Relaxed structures from a DFT study of CH3CCH3 adsorbed on Si-terminated tetragonal WSi2(112)

They can include metastable forms and reference structures, such as a clean host or a free molecule. Learned potentials proposed many of the starting structures, and made any amorphous part.

A slab (C3H6Si60W24), relaxed in rev-vdW-DF2 with the first 48 atoms held:
93
Lattice="12.8777 0 0 -3.2607 9.6582 0 0 0 25" pbc="T T F"
Si 3.079 3.092 6
Si 9.518 3.092 6
Si -0.154 6.311 6
Si 6.285 6.311 6
Si 3.051 9.531 6
Si 9.49 9.531 6
Si 5.51 2.3 6.67
Si 11.949 2.3 6.67
Si 2.276 5.519 6.67
Si 8.715 5.519 6.67
Si -0.957 8.739 6.67
Si 5.482 8.739 6.67
W 1.479 1.485 7.322
W 7.918 1.485 7.322
W 4.685 4.705 7.322
W 11.124 4.705 7.322
W 1.451 7.924 7.322
W 7.89 7.924 7.322
Si 3.887 0.671 7.973
Si 10.326 0.671 7.973
Si 0.654 3.89 7.973
Si 7.093 3.89 7.973
Si 3.86 7.109 7.973
Si 10.299 7.109 7.973
Si 3.085 3.098 8.643
Si 9.524 3.098 8.643
Si -0.148 6.317 8.643
Si 6.29 6.317 8.643
Si 3.057 9.537 8.643
Si 9.496 9.537 8.643
W 5.493 2.283 9.294
W 11.932 2.283 9.294
W 2.26 5.503 9.294
W 8.699 5.503 9.294
W -0.973 8.722 9.294
W 5.465 8.722 9.294
Si 1.462 1.468 9.946
Si 7.901 1.468 9.946
Si 4.668 4.688 9.946
Si 11.107 4.688 9.946
Si 1.435 7.907 9.946
Si 7.874 7.907 9.946
Si 3.893 0.676 10.616
Si 10.332 0.676 10.616
Si 0.66 3.896 10.616
Si 7.099 3.896 10.616
Si 3.866 7.115 10.616
Si 10.304 7.115 10.616
W 3.075 3.09 11.27
W 9.516 3.087 11.269
W -0.157 6.31 11.271
W 6.278 6.313 11.269
W 3.056 9.526 11.279
W 9.481 9.531 11.27
Si 5.515 2.292 11.88
Si 11.938 2.285 11.887
Si 2.272 5.508 11.875
Si 8.705 5.527 11.877
Si -0.958 8.734 11.881
Si 5.495 8.739 11.892
Si 11.096 4.699 12.746
Si 1.449 1.475 12.755
Si 7.895 1.465 12.778
Si 4.65 4.689 12.761
Si 1.416 7.91 12.751
Si 7.849 7.913 12.798
W 3.922 0.702 13.18
W 0.69 3.924 13.181
W 7.126 3.923 13.172
W 3.886 7.122 13.168
W 10.332 7.141 13.174
W 10.36 0.709 13.26
Si 3.031 3.1 13.884
Si 9.49 3.124 13.861
Si -0.2 6.327 13.889
Si 6.26 6.322 13.882
Si 2.988 9.544 13.885
Si 9.467 9.542 13.867
Si 5.401 2.54 14.384
Si 11.885 2.529 14.388
Si 2.18 5.748 14.374
Si 8.686 5.653 14.389
Si -1.045 8.949 14.394
Si 5.268 8.893 14.416
C 9.663 0.097 15.56
H 7.855 8.121 15.841
H 8.232 1.744 15.907
C 9.051 1.205 16.409
C 7.416 8.973 16.38
H 9.821 1.944 16.699
H 8.24 9.636 16.703
H 8.645 0.782 17.346
H 6.942 8.58 17.299

A slab (C3H6Si60W24), relaxed in rev-vdW-DF2 with the first 48 atoms held:
93
Lattice="12.8777 0 0 -3.2607 9.6582 0 0 0 25" pbc="T T F"
Si 3.079 3.092 6
Si 9.518 3.092 6
Si -0.154 6.311 6
Si 6.285 6.311 6
Si 3.051 9.531 6
Si 9.49 9.531 6
Si 5.51 2.3 6.67
Si 11.949 2.3 6.67
Si 2.276 5.519 6.67
Si 8.715 5.519 6.67
Si -0.957 8.739 6.67
Si 5.482 8.739 6.67
W 1.479 1.485 7.322
W 7.918 1.485 7.322
W 4.685 4.705 7.322
W 11.124 4.705 7.322
W 1.451 7.924 7.322
W 7.89 7.924 7.322
Si 3.887 0.671 7.973
Si 10.326 0.671 7.973
Si 0.654 3.89 7.973
Si 7.093 3.89 7.973
Si 3.86 7.109 7.973
Si 10.299 7.109 7.973
Si 3.085 3.098 8.643
Si 9.524 3.098 8.643
Si -0.148 6.317 8.643
Si 6.29 6.317 8.643
Si 3.057 9.537 8.643
Si 9.496 9.537 8.643
W 5.493 2.283 9.294
W 11.932 2.283 9.294
W 2.26 5.503 9.294
W 8.699 5.503 9.294
W -0.973 8.722 9.294
W 5.465 8.722 9.294
Si 1.462 1.468 9.946
Si 7.901 1.468 9.946
Si 4.668 4.688 9.946
Si 11.107 4.688 9.946
Si 1.435 7.907 9.946
Si 7.874 7.907 9.946
Si 3.893 0.676 10.616
Si 10.332 0.676 10.616
Si 0.66 3.896 10.616
Si 7.099 3.896 10.616
Si 3.866 7.115 10.616
Si 10.304 7.115 10.616
W 3.081 3.086 11.285
W 9.51 3.092 11.269
W -0.142 6.326 11.338
W 6.283 6.302 11.27
W 3.046 9.532 11.263
W 9.484 9.525 11.272
Si 5.51 2.292 11.879
Si 11.931 2.292 11.87
Si 2.268 5.514 11.897
Si 8.715 5.508 11.881
Si -0.959 8.729 11.88
Si 5.478 8.738 11.877
Si 1.436 1.474 12.736
Si 4.666 4.684 12.743
Si 1.454 7.944 12.689
Si 7.89 1.472 12.763
Si 11.083 4.681 12.753
Si 7.861 7.899 12.753
W 0.674 3.904 13.145
W 3.913 0.709 13.181
W 10.352 0.694 13.181
W 7.121 3.922 13.183
W 3.891 7.132 13.175
W 10.348 7.141 13.197
Si 3.035 3.106 13.906
Si 9.479 3.1 13.891
Si 6.239 6.309 13.883
Si 3.021 9.534 13.862
Si 9.423 9.546 13.882
Si -0.235 6.197 14.027
Si -1.119 9.022 14.347
Si 5.456 2.459 14.386
Si 11.88 2.476 14.36
Si 8.634 5.719 14.389
Si 5.425 8.871 14.377
Si 2.295 5.609 14.453
C 0.963 6.274 15.675
H 1.747 8.325 15.783
H 0.162 4.285 16.221
C 1.246 7.572 16.405
C 0.353 5.271 16.664
H 0.309 8.024 16.78
H -0.6 5.654 17.069
H 1.886 7.373 17.282
H 1.042 5.138 17.516
